Relaxed structures: Fm-3m Ac(100) on R-3m Ca2AsI(10-14)

5 cells of Ac(100) on 2 of Ca2AsI(10-14), with [031] along [1-210]; the film is strained by +0.2% and −2.2% in the plane and +1.5% along its normal. The learned potential PET-MAD placed the film on the substrate, for up to three pairs of terminations. DFT then relaxed up to 6 Å on each side of the interface, with the rest of the substrate held and the rest of the film rigid, and the same atoms of each slab alone.

The interface (Ac25As12Ca24I12), relaxed in r2SCAN+rVV10:
73
Lattice="8.7439 0 0 0 8.961 0 0 0 43.2" pbc="T T F"
I 2.186 2.826 6.878
I 6.558 2.826 6.878
Ca 4.368 5.431 6.914
Ca 8.74 5.431 6.914
As 2.182 7.234 6.943
As 6.554 7.234 6.943
Ca 4.366 0.179 7.19
Ca 8.738 0.179 7.19
Ca 2.181 7.485 9.853
Ca 6.553 7.485 9.853
As 4.37 0.432 10.075
As 8.742 0.432 10.075
I 0 4.909 10.12
I 4.372 4.909 10.12
Ca 2.186 2.34 10.274
Ca 6.558 2.34 10.274
Ca 0 0.659 12.961
Ca 4.372 0.659 12.961
As 2.186 2.562 13.191
As 6.558 2.562 13.191
I 2.186 7.042 13.191
I 6.558 7.042 13.191
Ca 0 4.465 13.42
Ca 4.372 4.465 13.42
Ca 2.186 2.792 16.089
Ca 6.558 2.792 16.089
I 0 0.214 16.319
I 4.372 0.214 16.319
As 0 4.695 16.319
As 4.372 4.695 16.319
Ca 2.186 6.598 16.549
Ca 6.558 6.598 16.549
Ca 0.004 4.931 19.216
Ca 4.373 4.924 19.226
I 2.204 2.328 19.379
I 6.544 2.333 19.414
As 2.199 6.832 19.45
As 6.553 6.833 19.43
Ca 0.006 8.72 19.608
Ca 4.378 8.72 19.749
Ca 6.631 7.002 22.297
Ca 2.188 7.064 22.357
As 0.004 0.023 22.49
I 8.738 4.439 22.491
Ca 2.119 1.926 22.568
I 4.36 4.441 22.583
Ca 6.544 1.832 22.659
As 4.363 8.96 22.759
Ac 0.149 0.001 25.637
Ac 5.134 7.324 25.747
Ac 3.896 1.808 25.852
Ac 7.155 3.823 25.947
Ac 1.95 5.216 25.921
Ac 6.287 0.937 28.621
Ac 1.027 2.721 28.602
Ac 4.536 4.543 28.624
Ac 8.065 6.322 28.606
Ac 2.82 8.104 28.641
Ac 0.178 0.047 31.435
Ac 3.676 1.839 31.435
Ac 7.173 3.631 31.435
Ac 1.927 5.424 31.435
Ac 5.425 7.216 31.435
Ac 6.297 0.954 34.125
Ac 1.05 2.746 34.125
Ac 4.548 4.538 34.125
Ac 8.045 6.33 34.125
Ac 2.799 8.122 34.125
Ac 0.173 0.062 36.753
Ac 3.671 1.854 36.753
Ac 7.168 3.646 36.753
Ac 1.922 5.439 36.753
Ac 5.42 7.231 36.753

The strained slab of Fm-3m Ac(100) alone (Ac25), relaxed in r2SCAN+rVV10:
25
Lattice="8.7439 0 0 0 8.961 0 0 0 24" pbc="T T F"
Ac 0.197 0.029 6.455
Ac 3.695 1.821 6.456
Ac 7.192 3.613 6.455
Ac 1.946 5.405 6.455
Ac 5.443 7.197 6.455
Ac 6.317 0.926 9.178
Ac 1.071 2.718 9.178
Ac 4.569 4.51 9.178
Ac 8.066 6.303 9.179
Ac 2.82 8.095 9.178
Ac 0.196 0.03 11.988
Ac 3.694 1.822 11.988
Ac 7.191 3.614 11.988
Ac 1.945 5.406 11.988
Ac 5.443 7.199 11.988
Ac 6.315 0.936 14.678
Ac 1.068 2.728 14.678
Ac 4.566 4.521 14.678
Ac 8.063 6.313 14.678
Ac 2.817 8.105 14.678
Ac 0.191 0.044 17.306
Ac 3.689 1.837 17.306
Ac 7.186 3.629 17.306
Ac 1.94 5.421 17.306
Ac 5.438 7.213 17.306
